Relaxed structures: PtSe2Br2

One point defect at a time was put into a sheet of PtSe2Br2: Se vacancy; Br vacancy; Se-on-Br antisite. The perfect cell has 20 atoms. Its lattice was held, and the atoms relaxed.

A sheet of PtSe2Br2, relaxed in HSE06:
20
Lattice="-4.6593 7.5748 0 -4.6593 -7.5748 0 0 0 17.7421" pbc="T T F"
Br -5.461 -3.787 6.54
Br -5.461 0 6.54
Br -0.802 0 6.54
Br -5.461 3.787 6.54
Se -7.869 -1.894 8.068
Se -3.21 -1.894 8.068
Se -7.869 1.894 8.068
Se -3.21 1.894 8.068
Pt -4.659 -3.787 8.871
Pt -4.659 0 8.871
Pt 0 0 8.871
Pt -4.659 3.787 8.871
Se -6.109 -1.894 9.674
Se -1.449 -1.894 9.674
Se -6.109 1.894 9.674
Se -1.449 1.894 9.674
Br -3.857 -3.787 11.203
Br -8.517 0 11.203
Br -3.857 0 11.203
Br -3.857 3.787 11.203

A sheet of PtSe2Br2, relaxed in PBEsol:
20
Lattice="-4.602 7.5723 0 -4.602 -7.5723 0 0 0 17.7421" pbc="T T F"
Br -5.459 -3.786 6.563
Br -5.459 0 6.563
Br -0.857 0 6.563
Br -5.459 3.786 6.563
Se -7.773 -1.893 8.043
Se -3.171 -1.893 8.043
Se -7.773 1.893 8.043
Se -3.171 1.893 8.043
Pt -4.602 -3.786 8.871
Pt -4.602 0 8.871
Pt 0 0 8.871
Pt -4.602 3.786 8.871
Se -6.033 -1.893 9.699
Se -1.431 -1.893 9.699
Se -6.033 1.893 9.699
Se -1.431 1.893 9.699
Br -3.745 -3.786 11.179
Br -8.347 0 11.179
Br -3.745 0 11.179
Br -3.745 3.786 11.179

A sheet of PtSe2Br2, relaxed in r2SCAN:
20
Lattice="-4.6895 7.6038 0 -4.6895 -7.6038 0 0 0 17.7421" pbc="T T F"
Br -5.509 -3.802 6.531
Br -5.509 0 6.531
Br -0.82 0 6.531
Br -5.509 3.802 6.531
Se -7.919 -1.901 8.062
Se -3.229 -1.901 8.062
Se -7.919 1.901 8.062
Se -3.229 1.901 8.062
Pt -4.69 -3.802 8.871
Pt -4.69 0 8.871
Pt 0 0 8.871
Pt -4.69 3.802 8.871
Se -6.15 -1.901 9.68
Se -1.461 -1.901 9.68
Se -6.15 1.901 9.68
Se -1.461 1.901 9.68
Br -3.87 -3.802 11.211
Br -8.559 0 11.211
Br -3.87 0 11.211
Br -3.87 3.802 11.211

A neutral Se vacancy in a sheet of PtSe2Br2, 20-atom cell, relaxed in HSE06:
19
Lattice="-4.6593 7.5748 0 -4.6593 -7.5748 0 0 0 17.7421" pbc="T T F"
Br -5.355 -3.753 6.505
Br -0.696 -0.034 6.505
Br -5.757 -0.019 6.646
Br -5.757 3.806 6.646
Se -3.182 -1.955 8.049
Se -7.841 -1.833 8.049
Se -3.242 1.894 8.051
Se -7.738 1.894 8.279
Pt -4.629 -0.071 8.821
Pt -4.629 3.858 8.821
Pt -4.616 -3.821 8.862
Pt -9.275 0.033 8.862
Se -1.419 1.894 9.627
Se -6.081 -1.887 9.673
Se -1.422 -1.901 9.673
Br -3.831 0.018 11.104
Br -3.831 3.769 11.104
Br -3.885 -3.811 11.215
Br -8.544 0.023 11.215

A neutral Se vacancy in a sheet of PtSe2Br2, 20-atom cell, relaxed in PBEsol:
19
Lattice="-4.602 7.5723 0 -4.602 -7.5723 0 0 0 17.7421" pbc="T T F"
Br -5.322 -3.733 6.531
Br -0.72 -0.053 6.531
Br -5.77 0.01 6.659
Br -5.77 3.776 6.659
Se -3.145 -1.953 8.025
Se -7.747 -1.833 8.025
Se -3.203 1.893 8.027
Se -7.612 1.893 8.304
Pt -4.58 -0.041 8.797
Pt -4.58 3.828 8.797
Pt -4.553 -3.813 8.876
Pt -9.155 0.027 8.876
Se -5.997 -1.879 9.686
Se -1.395 -1.907 9.686
Se -1.4 1.893 9.669
Br -3.715 0.033 11.055
Br -3.715 3.754 11.055
Br -3.811 -3.795 11.224
Br -8.413 0.009 11.224

A neutral Se vacancy in a sheet of PtSe2Br2, 20-atom cell, relaxed in r2SCAN:
19
Lattice="-4.6895 7.6038 0 -4.6895 -7.6038 0 0 0 17.7421" pbc="T T F"
Br -5.4 -3.773 6.497
Br -0.711 -0.028 6.497
Br -5.784 0.002 6.624
Br -5.784 3.8 6.624
Se -3.202 -1.956 8.042
Se -7.891 -1.846 8.042
Se -3.274 1.901 8.051
Se -7.775 1.901 8.297
Pt -4.659 -0.062 8.817
Pt -4.659 3.864 8.817
Pt -4.639 -3.835 8.863
Pt -9.329 0.033 8.863
Se -1.431 1.901 9.639
Se -6.122 -1.897 9.67
Se -1.432 -1.905 9.67
Br -3.878 0.041 11.119
Br -3.878 3.761 11.119
Br -3.892 -3.816 11.226
Br -8.582 0.014 11.226

A neutral Br vacancy in a sheet of PtSe2Br2, 20-atom cell, spin-polarized, relaxed in HSE06:
19
Lattice="-4.6593 7.5748 0 -4.6593 -7.5748 0 0 0 17.7421" pbc="T T F"
Br -5.451 -3.678 6.509
Br -0.788 0 6.53
Br -5.451 3.678 6.509
Se -7.856 -1.875 8.072
Se -3.241 -1.864 8.07
Se -7.856 1.875 8.072
Se -3.241 1.864 8.07
Pt -4.667 -3.783 8.847
Pt -4.667 3.783 8.847
Pt -4.647 0 8.931
Pt -0.001 0 8.871
Se -6.09 -1.882 9.678
Se -1.456 -1.893 9.654
Se -6.09 1.882 9.678
Se -1.456 1.893 9.654
Br -3.88 -3.803 11.178
Br -8.5 0 11.194
Br -3.88 3.803 11.178
Br -3.81 0 11.382

A neutral Br vacancy in a sheet of PtSe2Br2, 20-atom cell, spin-polarized, relaxed in PBEsol:
19
Lattice="-4.602 7.5723 0 -4.602 -7.5723 0 0 0 17.7421" pbc="T T F"
Br -5.456 -3.689 6.535
Br -5.456 3.689 6.535
Br -0.854 0 6.57
Se -3.213 -1.858 8.047
Se -3.213 1.858 8.047
Se -7.764 -1.872 8.054
Se -7.764 1.872 8.054
Pt -4.615 -3.785 8.846
Pt -4.615 3.785 8.846
Pt -4.598 0 8.922
Pt -0.005 0 8.883
Se -6.014 -1.874 9.702
Se -1.442 -1.895 9.684
Se -6.014 1.874 9.702
Se -1.442 1.895 9.684
Br -3.776 -3.805 11.158
Br -8.306 0 11.172
Br -3.776 3.805 11.158
Br -3.682 0 11.328

A neutral Br vacancy in a sheet of PtSe2Br2, 20-atom cell, spin-polarized, relaxed in r2SCAN:
19
Lattice="-4.6895 7.6038 0 -4.6895 -7.6038 0 0 0 17.7421" pbc="T T F"
Br -5.503 -3.701 6.502
Br -0.81 0 6.525
Br -5.503 3.701 6.502
Se -7.905 -1.88 8.065
Se -3.266 -1.865 8.065
Se -7.905 1.88 8.065
Se -3.266 1.865 8.065
Pt -4.699 -3.798 8.846
Pt -4.699 3.798 8.846
Pt -4.68 0 8.929
Pt -0.001 0 8.873
Se -6.13 -1.885 9.683
Se -1.466 -1.9 9.66
Se -6.13 1.885 9.683
Se -1.466 1.9 9.66
Br -3.89 -3.817 11.186
Br -8.537 0 11.202
Br -3.89 3.817 11.186
Br -3.819 0 11.382

A neutral Se-on-Br antisite in a sheet of PtSe2Br2, 20-atom cell, spin-polarized, relaxed in HSE06:
20
Lattice="-4.6593 7.5748 0 -4.6593 -7.5748 0 0 0 17.7421" pbc="T T F"
Br -5.44 -3.676 6.52
Br -0.772 0 6.519
Br -5.44 3.676 6.52
Se -5.636 0 6.649
Se -7.861 -1.878 8.065
Se -3.204 -1.89 8.06
Se -7.861 1.878 8.065
Se -3.204 1.89 8.06
Pt -4.655 -3.784 8.862
Pt -9.316 0 8.863
Pt -4.664 0 8.876
Pt -4.655 3.784 8.862
Se -6.108 -1.883 9.684
Se -1.442 -1.894 9.664
Se -6.108 1.883 9.684
Se -1.442 1.894 9.664
Br -3.852 -3.803 11.186
Br -8.536 0 11.2
Br -3.794 0 11.23
Br -3.852 3.803 11.186

A neutral Se-on-Br antisite in a sheet of PtSe2Br2, 20-atom cell, spin-polarized, relaxed in PBEsol:
20
Lattice="-4.602 7.5723 0 -4.602 -7.5723 0 0 0 17.7421" pbc="T T F"
Br -5.427 -3.684 6.539
Br -0.762 0 6.502
Br -5.427 3.684 6.539
Se -5.823 0 6.81
Se -3.168 -1.89 8.035
Se -7.745 -1.849 8.019
Se -7.745 1.849 8.019
Se -3.168 1.89 8.035
Pt 0.001 0 8.846
Pt -4.591 -3.787 8.857
Pt -4.616 0 8.898
Pt -4.591 3.787 8.857
Se -6.039 -1.884 9.721
Se -1.412 -1.895 9.673
Se -6.039 1.884 9.721
Se -1.412 1.895 9.673
Br -3.719 -3.81 11.151
Br -8.406 0 11.177
Br -3.628 0 11.197
Br -3.719 3.81 11.151

A neutral Se-on-Br antisite in a sheet of PtSe2Br2, 20-atom cell, spin-polarized, relaxed in r2SCAN:
20
Lattice="-4.6895 7.6038 0 -4.6895 -7.6038 0 0 0 17.7421" pbc="T T F"
Br -5.485 -3.694 6.509
Br -0.774 0 6.499
Br -5.485 3.694 6.509
Se -5.733 0 6.681
Se -7.904 -1.877 8.055
Se -3.223 -1.898 8.054
Se -7.904 1.877 8.055
Se -3.223 1.898 8.054
Pt -4.683 -3.802 8.86
Pt -9.376 0 8.858
Pt -4.7 0 8.878
Pt -4.683 3.802 8.86
Se -6.15 -1.891 9.696
Se -1.451 -1.901 9.666
Se -6.15 1.891 9.696
Se -1.451 1.901 9.666
Br -3.858 -3.82 11.192
Br -8.592 0 11.21
Br -3.794 0 11.233
Br -3.858 3.82 11.192
